Relaxed structures from a DFT study of Sn on Se's site in free-standing monolayer InSe

They can include metastable forms and reference structures, such as a clean host or a free molecule. Learned potentials proposed many of the starting structures, and made any amorphous part.

A slab (In72Se71Sn, charge +2), relaxed in r2SCAN+rVV10:
144
Lattice="24.0428 0 0 -12.0214 20.8217 0 0 0 21" pbc="T T F"
Se 4.147 2.287 7.676
Se 2.028 5.933 7.729
Se -9.923 19.562 7.676
Se 9.904 19.573 7.727
Se 8.095 2.306 7.804
Se 10.043 5.785 7.844
Se 4.02 9.33 7.824
Se 8.023 9.263 7.838
Se 5.999 12.732 7.843
Se 10.016 12.714 7.836
Se 14.038 12.704 7.842
Se -7.966 16.131 7.803
Se 7.956 16.147 7.821
Se -3.989 16.183 7.847
Se -1.983 19.658 7.847
Se 12.057 2.31 7.868
Se 16.054 2.31 7.906
Se 6.022 5.796 7.869
Se 14.048 5.778 7.888
Se 18.056 5.772 7.937
Se -3.99 9.237 7.907
Se 12.036 9.247 7.855
Se 16.047 9.24 7.888
Se -0.001 9.258 7.929
Se -5.988 12.697 7.867
Se -2 12.715 7.884
Se 1.993 12.74 7.868
Se 0.001 16.196 7.866
Se 3.989 16.197 7.867
Se 12.018 16.181 7.866
Se -5.997 19.659 7.85
Se 2.015 19.669 7.883
Se 6.009 19.666 7.926
Se 20.028 2.271 8.037
Se -1.969 5.816 8.04
Se 0.206 2.197 8.821
In 3.994 0.01 9.044
In 8.043 0.003 9.109
In 6.116 3.444 9.08
In 10.058 3.48 9.13
In 21.992 3.5 9.116
In 2.559 3.778 9.079
In 12.028 6.945 9.143
In 8.053 6.959 9.119
In 4.051 7.05 9.1
In 6.039 10.435 9.127
In 10.03 10.406 9.124
In 14.026 10.405 9.142
In 8.01 13.847 9.125
In 12.026 13.841 9.116
In 16.041 13.844 9.128
In -4.004 13.885 9.149
In 4.006 13.883 9.143
In -9.94 17.277 9.077
In -5.997 17.327 9.109
In 9.946 17.262 9.096
In -2.001 17.351 9.138
In 12.033 20.192 9.078
In 0 20.819 9.148
In 14.026 3.472 9.168
In 17.959 3.496 9.245
In 0.118 6.985 9.224
In 16.015 6.95 9.184
In 19.978 6.994 9.246
In -6.01 10.412 9.169
In -2.007 10.433 9.192
In 2.029 10.451 9.157
In -0.003 13.895 9.156
In 5.99 17.312 9.154
In 1.992 17.35 9.155
In 8.037 20.701 9.22
In 3.988 20.816 9.19
Sn 0.01 2.311 11.495
In 3.947 0.037 11.842
In 8.01 0.015 11.894
In 11.995 -0.001 11.936
In 6.055 3.46 11.88
In 10.017 3.483 11.918
In 2.369 3.836 11.857
In 12.013 6.949 11.931
In 8.046 6.961 11.902
In 4.06 7.066 11.903
In 6.039 10.44 11.913
In 10.024 10.409 11.913
In 14.014 10.416 11.93
In 2.024 10.456 11.946
In 8.004 13.844 11.911
In 12.021 13.846 11.899
In -4.018 13.907 11.936
In -0.01 13.904 11.942
In 4.002 13.886 11.931
In 16.018 13.878 11.916
In 9.936 17.245 11.898
In -9.986 17.321 11.877
In -6.024 17.35 11.893
In 5.984 17.313 11.943
In -2.019 17.362 11.923
In 1.98 17.351 11.941
In 11.888 20.326 11.857
In 13.984 3.476 11.957
In 17.889 3.505 12.029
In 0.06 6.992 12.008
In 15.99 6.964 11.974
In 19.935 7.05 12.031
In 18.008 10.446 11.957
In -2.018 10.456 11.974
In 8.001 20.747 12.005
In 3.962 20.813 11.972
In 21.627 3.708 12.109
Se 6.012 5.788 13.129
Se 12.02 16.194 13.125
Se -6.073 19.702 13.109
Se 4.022 2.324 13.193
Se 8.018 2.316 13.196
Se 11.992 2.311 13.219
Se 10.013 5.786 13.205
Se 14.002 5.786 13.234
Se 0.006 9.303 13.237
Se 4.039 9.324 13.227
Se 8.02 9.259 13.194
Se 12.018 9.258 13.206
Se 16.016 9.275 13.233
Se 6.006 12.729 13.208
Se 10.018 12.72 13.192
Se 14.021 12.73 13.202
Se -6.023 12.754 13.218
Se -2.017 12.763 13.233
Se 1.995 12.752 13.223
Se 7.971 16.135 13.224
Se -8.014 16.193 13.193
Se -4.032 16.224 13.201
Se -0.025 16.211 13.219
Se 3.98 16.191 13.222
Se -10.018 19.649 13.191
Se 5.973 19.637 13.233
Se -2.04 19.673 13.201
Se 1.966 19.659 13.232
Se 15.956 2.295 13.288
Se 19.913 2.264 13.324
Se 17.995 5.806 13.301
Se -2.022 5.914 13.324
Se 2.092 5.939 13.322
Se -4.027 9.328 13.29
Se 9.928 19.513 13.319

A slab (In72Se71Sn, charge +2, net moment 2 μB), relaxed in r2SCAN+rVV10:
144
Lattice="24.0428 0 0 -12.0214 20.8217 0 0 0 21" pbc="T T F"
Se 4.1 2.265 7.756
Se 8.05 2.302 7.808
Se 12.019 2.305 7.82
Se 15.986 2.3 7.807
Se 19.939 2.263 7.75
Se 10.021 5.782 7.814
Se 14.02 5.783 7.814
Se -2.01 5.889 7.752
Se 2.008 5.887 7.756
Se -4.018 9.291 7.809
Se 4.015 9.29 7.809
Se 8.015 9.257 7.814
Se 12.02 9.253 7.815
Se 16.025 9.256 7.814
Se -6.006 12.726 7.82
Se -2.002 12.732 7.823
Se 1.999 12.731 7.824
Se 6.002 12.726 7.82
Se 10.015 12.721 7.815
Se 14.026 12.72 7.815
Se -7.985 16.164 7.809
Se -3.999 16.192 7.823
Se -0.001 16.193 7.826
Se 3.997 16.192 7.823
Se 7.982 16.164 7.807
Se -9.929 19.607 7.751
Se 9.925 19.606 7.751
Se -2 19.656 7.824
Se 1.996 19.656 7.822
Se 6.008 5.781 7.851
Se 18.033 5.781 7.854
Se -0.002 9.26 7.864
Se 12.02 16.197 7.855
Se -6.007 19.66 7.865
Se 6.005 19.661 7.865
Se -0.005 2.309 8.782
In 2.369 3.68 9.04
In 21.663 3.684 9.036
In 12.019 20.385 9.037
In 8.046 -0.001 9.111
In 6.094 3.46 9.101
In 10.039 3.478 9.101
In 13.999 3.479 9.1
In 17.947 3.457 9.095
In 12.02 6.946 9.095
In -4.041 7.016 9.101
In -0.001 6.961 9.123
In 4.04 7.015 9.1
In 8.041 6.956 9.098
In 15.999 6.956 9.1
In -2.022 10.44 9.111
In 2.019 10.438 9.112
In 6.028 10.425 9.101
In 10.022 10.407 9.096
In 14.018 10.406 9.096
In 18.011 10.425 9.101
In 12.02 13.847 9.101
In -4.005 13.882 9.106
In -0.001 13.887 9.108
In 4.002 13.882 9.106
In 8.009 13.854 9.101
In 16.031 13.853 9.102
In -9.966 17.284 9.098
In -5.994 17.321 9.112
In -1.998 17.346 9.108
In 1.996 17.346 9.107
In 5.992 17.321 9.112
In 9.963 17.283 9.097
In -7.999 20.81 9.125
In -0.001 20.816 9.105
In 3.972 20.819 9.111
In 7.995 20.811 9.126
Sn -0.009 2.305 11.47
In 4.006 -0.002 11.915
In 8.042 -0.001 11.895
In 15.996 -0.001 11.895
In 20.037 0.001 11.916
In 6.104 3.465 11.898
In 10.041 3.48 11.888
In 13.997 3.481 11.887
In 17.935 3.462 11.892
In 2.453 3.73 11.87
In 21.575 3.736 11.865
In -0.002 6.941 11.914
In 12.02 6.947 11.884
In -4.049 7.023 11.899
In 4.048 7.023 11.897
In 8.046 6.96 11.883
In 15.995 6.959 11.885
In -2.018 10.436 11.895
In 2.015 10.435 11.896
In 6.03 10.426 11.888
In 10.023 10.408 11.884
In 14.017 10.407 11.884
In 18.009 10.427 11.888
In 12.021 13.844 11.886
In -4.004 13.883 11.894
In -0.002 13.887 11.894
In 4.001 13.883 11.894
In 8.009 13.852 11.888
In 16.031 13.853 11.889
In -9.964 17.274 11.895
In -5.996 17.325 11.896
In -1.999 17.348 11.894
In 1.995 17.347 11.893
In 5.994 17.324 11.896
In 9.962 17.271 11.894
In 12.02 20.282 11.866
In -0.002 20.816 11.893
Se 6.02 5.79 13.14
Se 18.022 5.787 13.137
Se -0.002 9.256 13.149
Se 12.021 16.186 13.136
Se -6.01 19.663 13.148
Se 6.007 19.664 13.145
Se 4.1 2.299 13.247
Se 8.058 2.305 13.192
Se 12.02 2.309 13.172
Se 15.981 2.307 13.19
Se 19.938 2.301 13.247
Se 10.024 5.786 13.169
Se 14.016 5.786 13.17
Se -2.038 5.87 13.249
Se 2.037 5.871 13.247
Se -4.025 9.297 13.191
Se 4.021 9.296 13.191
Se 8.019 9.259 13.17
Se 12.02 9.253 13.165
Se 16.021 9.258 13.17
Se -6.008 12.726 13.173
Se -2.002 12.732 13.18
Se 1.999 12.732 13.179
Se 6.005 12.726 13.173
Se 10.016 12.717 13.171
Se 14.025 12.716 13.171
Se -7.986 16.158 13.192
Se -3.999 16.192 13.18
Se -0.002 16.194 13.175
Se 3.996 16.193 13.178
Se 7.984 16.156 13.191
Se -9.96 19.589 13.25
Se 9.957 19.587 13.248
Se -1.999 19.658 13.179
Se 1.995 19.657 13.178

A slab (In72Se71Sn, charge +2), relaxed in r2SCAN+rVV10:
144
Lattice="24.0428 0 0 -12.0214 20.8217 0 0 0 21" pbc="T T F"
Se 0.163 2.464 7.32
Se 2.079 6.032 7.436
Se 4.194 2.242 7.553
Se 6.061 5.807 7.726
Se -0.008 9.351 7.727
Se 4.051 9.361 7.741
Se 8.106 2.299 7.756
Se 12.074 2.306 7.845
Se 10.058 5.786 7.8
Se -4.017 9.266 7.812
Se 8.043 9.286 7.798
Se 12.039 9.26 7.845
Se -2.014 12.753 7.83
Se 2.016 12.787 7.81
Se 6.039 12.787 7.837
Se -4.011 16.2 7.843
Se 0.012 16.217 7.849
Se -5.984 19.643 7.817
Se -1.971 19.657 7.828
Se 16.074 2.304 7.909
Se -2.012 5.828 7.919
Se 14.044 5.773 7.864
Se 18.023 5.763 7.853
Se 16.032 9.252 7.868
Se -6.022 12.738 7.859
Se 10.032 12.746 7.869
Se 14.019 12.735 7.877
Se -8.042 16.214 7.889
Se 4.033 16.228 7.886
Se 12.006 16.213 7.946
Se -10.019 19.656 7.872
Se 2.042 19.673 7.888
Se 8.058 16.259 7.975
Se 6.061 19.682 7.998
Se 10.043 19.707 8.002
Se 20.032 2.239 8.079
In 2.248 3.676 8.539
In -1.804 3.396 8.734
In 0.074 0.263 8.844
In 0.14 7.035 8.924
In 4.054 7.02 8.935
In 4.056 0.038 9.027
In 6.09 3.473 8.963
In 8.051 6.961 9.046
In 2.023 10.461 9.034
In 8.049 0.008 9.074
In 12.032 -0.002 9.132
In 10.06 3.479 9.085
In 12.03 6.946 9.117
In 16.017 6.948 9.147
In 19.955 7.002 9.13
In -6.012 10.426 9.128
In -2.008 10.438 9.08
In 10.032 10.413 9.118
In 14.024 10.412 9.141
In 6.049 10.456 9.076
In -4.011 13.895 9.129
In 0.001 13.9 9.108
In 4.019 13.898 9.129
In -6 17.347 9.132
In -2.002 17.354 9.121
In 16.024 0.004 9.21
In 14.038 3.47 9.152
In 17.981 3.527 9.226
In 8.034 13.885 9.16
In 12.024 13.861 9.179
In 16.023 13.882 9.151
In 6 17.339 9.229
In 14.021 17.341 9.2
In 2.005 17.354 9.156
In 10.06 17.362 9.277
In 8.037 20.734 9.357
Sn 0.075 1.879 11.198
In 2.322 3.678 11.326
In 0.086 6.97 11.694
In 4.015 6.959 11.734
In 3.98 0.025 11.816
In 6.05 3.468 11.757
In 8.025 6.942 11.832
In 1.996 10.408 11.824
In 8 0.003 11.86
In 21.849 3.426 11.877
In 10.011 3.473 11.873
In 13.991 3.467 11.942
In 12.008 6.936 11.904
In 16.001 6.943 11.94
In 19.926 6.992 11.901
In -6.012 10.411 11.92
In -2.01 10.405 11.866
In 6.008 10.39 11.861
In 10.014 10.384 11.907
In 14.017 10.395 11.928
In 7.985 13.799 11.941
In -4.014 13.881 11.915
In -0.014 13.874 11.894
In 3.985 13.851 11.916
In 16.028 13.853 11.938
In -6.02 17.345 11.915
In -2.024 17.346 11.908
In 1.971 17.332 11.943
In -0.038 20.813 11.918
In 17.917 3.502 12.005
In 12.012 13.817 11.967
In 5.949 17.295 12.011
In 14.008 17.255 11.982
In 3.94 20.808 11.992
In 9.972 17.214 12.068
In 7.945 20.698 12.141
Se -1.96 5.746 12.922
In 11.784 20.57 12.886
Se 3.917 2.391 12.962
Se 1.998 5.689 12.957
Se 5.975 5.771 13.032
Se 7.978 2.323 13.123
Se 0.003 9.19 13.087
Se 3.981 9.209 13.088
Se -6.067 19.703 13.128
Se 11.982 2.309 13.192
Se 9.99 5.779 13.154
Se 14.004 5.782 13.206
Se 7.993 9.224 13.151
Se 12.013 9.237 13.195
Se -3.989 9.256 13.201
Se 16.034 9.252 13.203
Se -6.003 12.712 13.205
Se -2.008 12.697 13.167
Se 1.974 12.677 13.16
Se 5.97 12.663 13.197
Se 10 12.676 13.227
Se 14.033 12.697 13.229
Se 3.943 16.139 13.246
Se -7.999 16.17 13.226
Se -4.024 16.196 13.196
Se -0.038 16.173 13.196
Se 1.937 19.645 13.233
Se -2.055 19.665 13.178
Se 15.976 2.304 13.279
Se 19.996 2.299 13.253
Se 18.019 5.804 13.264
Se 7.943 16.087 13.273
Se 12.024 16.128 13.296
Se -9.917 19.585 13.31
Se 5.893 19.609 13.326
Se 9.701 19.371 13.68

A slab (In72Se71Sn, charge +2), relaxed in r2SCAN+rVV10:
144
Lattice="24.0428 0 0 -12.0214 20.8217 0 0 0 21" pbc="T T F"
Se 9.844 19.581 7.666
Se -9.946 19.711 7.811
Se 8.059 2.325 7.912
Se 12.044 2.311 7.905
Se 16.022 2.305 7.898
Se 19.995 2.279 7.858
Se 0.075 2.372 7.915
Se 6.057 5.835 7.908
Se 10.059 5.809 7.912
Se 14.057 5.797 7.923
Se 18.053 5.786 7.941
Se 4.002 9.258 7.93
Se 8.039 9.288 7.912
Se 12.052 9.277 7.924
Se 1.966 12.697 7.944
Se 5.979 12.713 7.898
Se 10.028 12.743 7.905
Se 14.038 12.74 7.942
Se -4.031 16.195 7.946
Se -0.047 16.177 7.934
Se 3.939 16.16 7.899
Se 7.943 16.152 7.865
Se 12 16.204 7.904
Se 1.95 19.646 7.908
Se 5.922 19.627 7.872
Se -6.013 19.692 7.942
Se -2.034 19.666 7.944
Se 4.055 2.383 7.989
Se -1.986 5.794 7.952
Se -4.005 9.239 7.981
Se -0.005 9.236 7.959
Se 16.05 9.265 7.956
Se -6.021 12.727 7.975
Se -2.03 12.71 7.956
Se -8.01 16.204 7.963
Se 2.036 5.764 8.066
In 11.901 20.737 8.757
In 22.004 3.437 9.066
In 9.933 17.333 9.092
In -10.037 17.415 9.068
In 7.936 20.769 9.097
In 4.04 0.049 9.198
In 8.02 0.033 9.226
In 11.999 0.008 9.202
In 6.124 3.547 9.194
In 10.069 3.496 9.183
In 14.032 3.48 9.187
In 18.006 3.463 9.176
In 16.043 6.947 9.22
In 20.035 6.931 9.247
In 4.088 6.981 9.233
In 8.074 6.983 9.191
In 12.059 6.962 9.198
In -2.003 10.409 9.244
In 2.002 10.399 9.234
In 6.021 10.415 9.191
In 10.046 10.429 9.192
In 14.043 10.419 9.222
In 7.988 13.848 9.166
In -4.013 13.887 9.24
In -0.025 13.872 9.224
In 3.977 13.858 9.196
In 12.021 13.874 9.196
In 16.024 13.878 9.245
In 1.958 17.337 9.196
In 5.94 17.311 9.154
In -5.997 17.377 9.223
In -2.025 17.352 9.223
In 3.943 20.812 9.171
In 2.058 3.456 9.307
In 0.002 6.958 9.256
In -6.004 10.412 9.254
In 11.479 20.451 11.48
In 21.886 3.295 11.859
In 7.981 13.836 11.95
In 9.886 17.247 11.892
In 5.923 17.295 11.939
In 13.932 17.296 11.874
In 7.857 20.739 11.899
In 8.006 0.041 12.018
In 11.989 0.008 11.99
In 4.068 0.184 11.977
In 10.123 3.504 11.97
In 14.047 3.481 11.974
In 17.987 3.455 11.965
In 6.272 3.604 11.967
In -3.968 6.869 12.037
In 0.02 6.919 12.03
In 16.059 6.945 12.009
In 4.155 7.047 12.011
In 8.113 7.011 11.979
In 12.077 6.969 11.985
In -5.994 10.402 12.043
In -2 10.4 12.03
In 2 10.391 12.023
In 6.039 10.438 11.979
In 10.061 10.441 11.98
In 14.052 10.424 12.012
In -4.021 13.895 12.026
In -0.032 13.871 12.01
In 3.971 13.853 11.983
In 12.022 13.873 11.985
In 16.009 13.903 12.034
In 1.948 17.334 11.983
In -6.03 17.4 12.004
In -2.04 17.354 12.01
In 3.92 20.807 11.956
In 2.4 3.655 12.17
Sn 0.393 1.921 13.016
Se -10.358 20.357 13.106
Se 19.979 2.203 13.235
Se -1.92 5.552 13.234
Se 7.937 16.148 13.225
Se 11.962 16.263 13.217
Se 9.837 19.544 13.226
Se 5.915 19.611 13.22
Se 12.074 2.317 13.272
Se 16.027 2.285 13.257
Se 4.354 2.419 13.334
Se 8.151 2.35 13.289
Se 18.055 5.735 13.285
Se 10.08 5.81 13.258
Se 14.059 5.783 13.27
Se 2.124 5.933 13.326
Se 6.127 5.867 13.298
Se -3.981 9.193 13.301
Se -0.005 9.217 13.312
Se 4.05 9.317 13.307
Se 8.057 9.31 13.263
Se 12.045 9.277 13.275
Se 16.04 9.251 13.303
Se -6.031 12.746 13.305
Se -2.03 12.715 13.302
Se 1.975 12.709 13.28
Se 5.995 12.732 13.266
Se 10.014 12.763 13.258
Se 14.01 12.752 13.299
Se -4.062 16.219 13.296
Se -0.044 16.187 13.282
Se 3.951 16.168 13.256
Se -8.116 16.316 13.25
Se 1.954 19.647 13.263
Se -6.08 19.715 13.286
Se -2.037 19.673 13.28

A slab (In72Se71Sn), relaxed in r2SCAN+rVV10:
144
Lattice="24.0428 0 0 -12.0214 20.8217 0 0 0 21" pbc="T T F"
Se 4.036 2.286 7.73
Se 8.036 2.301 7.734
Se 12.02 2.305 7.736
Se 16.003 2.301 7.734
Se 20.004 2.285 7.73
Se -1.997 5.823 7.73
Se 1.994 5.823 7.73
Se 10.015 5.781 7.727
Se 14.025 5.781 7.727
Se -4.011 9.279 7.734
Se 4.008 9.278 7.734
Se 8.011 9.252 7.727
Se 12.02 9.253 7.724
Se 16.029 9.252 7.727
Se -6.005 12.727 7.736
Se 6.002 12.727 7.736
Se 10.016 12.725 7.727
Se 14.024 12.725 7.727
Se -7.995 16.179 7.734
Se 7.991 16.178 7.734
Se -9.98 19.65 7.73
Se 9.977 19.65 7.729
Se 5.989 5.771 7.802
Se 18.05 5.772 7.802
Se -0.002 9.217 7.836
Se -2 12.723 7.752
Se 1.997 12.722 7.752
Se -4.007 16.198 7.752
Se -0.002 16.194 7.752
Se 4.004 16.198 7.752
Se 12.02 16.216 7.802
Se -6.044 19.682 7.836
Se -2.008 19.66 7.752
Se 2.005 19.66 7.752
Se 6.04 19.682 7.836
In 8.027 0.005 9.045
In 16.013 0.005 9.046
In 6.043 3.428 9.037
In 17.996 3.428 9.035
In 10.027 3.472 9.011
In 14.013 3.473 9.012
In 8.023 6.945 9.014
In 12.02 6.94 9
In 16.017 6.945 9.015
In -3.99 6.99 9.036
In 3.987 6.99 9.037
In -2.017 10.419 9.045
In 2.014 10.419 9.045
In 6.017 10.417 9.011
In 10.017 10.409 9
In 14.023 10.409 9
In 18.022 10.417 9.012
In -4.006 13.881 9.024
In -0.001 13.883 9.03
In 4.003 13.882 9.024
In 8.011 13.869 9.012
In 12.02 13.868 9.015
In 16.03 13.869 9.011
In -9.966 17.341 9.037
In -6.01 17.335 9.045
In -2.003 17.349 9.03
In 2 17.349 9.031
In 6.007 17.335 9.046
In 9.963 17.34 9.035
In -0.001 20.817 9.024
In 3.959 0.026 9.103
In 20.081 0.026 9.102
In -0.001 6.886 9.103
Se -0.002 2.311 9.243
In 2.411 3.706 9.245
In 21.628 3.706 9.244
In 12.02 20.346 9.244
In 8.036 0.006 11.827
In 16.003 0.006 11.828
In 6.083 3.44 11.831
In 17.956 3.44 11.829
In 10.039 3.475 11.795
In 14 3.475 11.795
In 12.02 6.943 11.786
In -4.02 7.018 11.83
In 4.018 7.018 11.83
In 8.034 6.951 11.794
In 16.006 6.952 11.795
In -2.023 10.427 11.827
In 2.02 10.427 11.827
In 6.026 10.427 11.795
In 10.019 10.408 11.785
In 14.02 10.408 11.785
In 18.013 10.427 11.795
In -4.006 13.882 11.81
In -0.002 13.885 11.814
In 4.003 13.882 11.81
In 8.006 13.856 11.795
In 12.02 13.856 11.795
In 16.034 13.857 11.795
In -9.957 17.3 11.83
In -6.006 17.326 11.827
In -2.001 17.348 11.814
In 1.998 17.348 11.815
In 6.003 17.326 11.828
In 9.954 17.3 11.828
In -0.002 20.817 11.811
In 3.967 0.02 11.908
In 20.073 0.021 11.907
In -0.002 6.896 11.907
Sn -0.003 2.311 11.98
In 2.37 3.682 12.03
In 21.667 3.683 12.029
In 12.019 20.391 12.029
Se 6.024 5.791 13.049
Se 18.017 5.791 13.049
Se 12.019 16.177 13.049
Se 8.088 2.31 13.116
Se 12.019 2.311 13.081
Se 15.952 2.311 13.116
Se 10.027 5.787 13.073
Se 14.012 5.787 13.073
Se -4.045 9.319 13.116
Se -0.002 9.275 13.076
Se 4.041 9.319 13.116
Se 8.022 9.26 13.073
Se 12.02 9.253 13.063
Se 16.017 9.26 13.073
Se -6.011 12.724 13.081
Se -2.003 12.739 13.097
Se 2 12.739 13.097
Se 6.008 12.723 13.081
Se 10.015 12.711 13.073
Se 14.025 12.711 13.073
Se -7.976 16.129 13.116
Se 7.974 16.129 13.116
Se -3.994 16.187 13.097
Se -0.002 16.194 13.093
Se 3.991 16.187 13.097
Se -5.993 19.653 13.076
Se -1.992 19.654 13.097
Se 1.989 19.654 13.097
Se 5.99 19.653 13.076
Se 4.202 2.284 13.276
Se 19.837 2.284 13.276
Se -2.078 5.968 13.276
Se 2.075 5.967 13.276
Se -9.896 19.507 13.276
Se 9.892 19.507 13.276

A slab (In72Se71Sn), relaxed in r2SCAN+rVV10:
144
Lattice="24.0428 0 0 -12.0214 20.8217 0 0 0 21" pbc="T T F"
Se -2.051 5.955 7.471
Se 2.052 5.955 7.471
Se 4.091 2.232 7.664
Se 19.953 2.232 7.663
Se 8.045 2.298 7.743
Se 15.999 2.298 7.742
Se 0.001 2.502 7.711
Se 6.026 5.783 7.721
Se 10.027 5.785 7.732
Se 14.016 5.785 7.732
Se 18.018 5.783 7.72
Se -4.046 9.334 7.683
Se 0.001 9.335 7.673
Se 4.048 9.334 7.683
Se 8.033 9.281 7.738
Se 16.011 9.281 7.738
Se -2.018 12.782 7.737
Se 2.019 12.782 7.736
Se 12.022 2.305 7.75
Se 12.022 9.274 7.758
Se -6.043 12.786 7.776
Se 6.044 12.786 7.775
Se 10.038 12.766 7.816
Se 14.007 12.766 7.816
Se -4.039 16.23 7.809
Se 0 16.224 7.777
Se 4.041 16.23 7.808
Se -2.014 19.666 7.785
Se 2.014 19.666 7.785
Se -8.078 16.276 7.903
Se 8.08 16.276 7.902
Se 12.022 16.261 7.946
Se -6.06 19.679 7.884
Se 6.062 19.679 7.882
Se -10.152 19.789 8.105
Se 10.154 19.79 8.104
In 2.156 3.669 8.777
In 21.888 3.668 8.776
In 0.001 6.952 8.819
In -3.999 6.997 8.918
In 4 6.998 8.918
In 12.022 0.003 9.045
In 6.02 3.456 8.984
In 10.027 3.476 9.02
In 14.018 3.476 9.019
In 18.024 3.456 8.983
In 12.022 6.947 9.015
In 8.023 6.953 8.994
In 16.021 6.953 8.994
In -6.031 10.448 9.01
In -2.019 10.445 8.965
In 2.02 10.445 8.965
In 6.032 10.449 9.01
In 10.023 10.423 9.044
In 14.021 10.424 9.044
In 0.001 13.899 9.025
In 8.018 0.015 9.07
In 16.026 0.015 9.069
In -8.033 13.914 9.093
In -4.016 13.903 9.053
In 4.017 13.903 9.052
In 8.034 13.914 9.092
In 12.022 13.902 9.134
In -6.017 17.366 9.143
In -2.008 17.36 9.066
In 2.009 17.36 9.066
In 6.018 17.366 9.141
In 3.993 0.062 9.181
In 20.051 0.062 9.179
In -10.047 17.42 9.251
In 10.048 17.42 9.25
In 0.001 0.411 9.374
In 2.283 3.517 11.545
In 21.762 3.516 11.544
In 0.001 6.862 11.617
In -3.979 6.931 11.708
In 3.98 6.931 11.709
In -2.004 10.388 11.747
In 2.005 10.388 11.747
Sn 0.001 1.967 11.789
In 6.067 3.449 11.775
In 17.977 3.449 11.774
In 10.034 3.47 11.803
In 14.011 3.47 11.803
In 8.018 6.937 11.776
In 12.022 6.932 11.8
In 16.026 6.937 11.776
In 6 10.382 11.794
In 10.014 10.385 11.829
In 14.03 10.385 11.829
In 18.045 10.382 11.794
In -3.994 13.859 11.839
In 0.001 13.863 11.809
In 3.995 13.858 11.838
In 0.001 20.816 11.831
In 8.035 -0.002 11.855
In 16.009 -0.002 11.853
In 7.987 13.816 11.872
In 12.022 13.826 11.919
In 16.057 13.816 11.873
In -5.992 17.325 11.923
In -1.997 17.338 11.851
In 1.999 17.338 11.85
In 5.993 17.325 11.921
In 4 0.007 11.982
In 20.044 0.007 11.98
In 9.99 17.222 12.025
In 14.054 17.222 12.025
Se -1.981 5.735 12.95
Se 0.001 9.162 12.946
Se 1.982 5.735 12.95
Se 5.987 5.786 13.002
Se 18.057 5.786 13.001
Se -3.987 9.217 13.035
Se 3.988 9.217 13.035
Se 8.049 2.324 13.106
Se 12.022 2.315 13.095
Se 15.995 2.324 13.104
Se 4.067 2.378 13.125
Se 19.977 2.378 13.123
Se 10.013 5.785 13.072
Se 14.032 5.785 13.072
Se 8 9.231 13.08
Se 12.022 9.231 13.097
Se 16.044 9.23 13.08
Se -5.973 12.664 13.119
Se -1.985 12.674 13.076
Se 1.987 12.674 13.076
Se 5.974 12.664 13.118
Se 0.001 16.163 13.113
Se 3.973 16.156 13.149
Se -1.988 19.653 13.124
Se 1.989 19.654 13.123
Se 9.998 12.67 13.153
Se 14.046 12.67 13.154
Se -7.94 16.082 13.217
Se 7.941 16.082 13.215
Se -3.971 16.156 13.15
Se -5.963 19.657 13.173
Se 5.964 19.657 13.172
In 12.021 20.53 13.191
Se 12.022 16.1 13.287
Se -9.726 19.396 13.529
Se 9.726 19.396 13.529
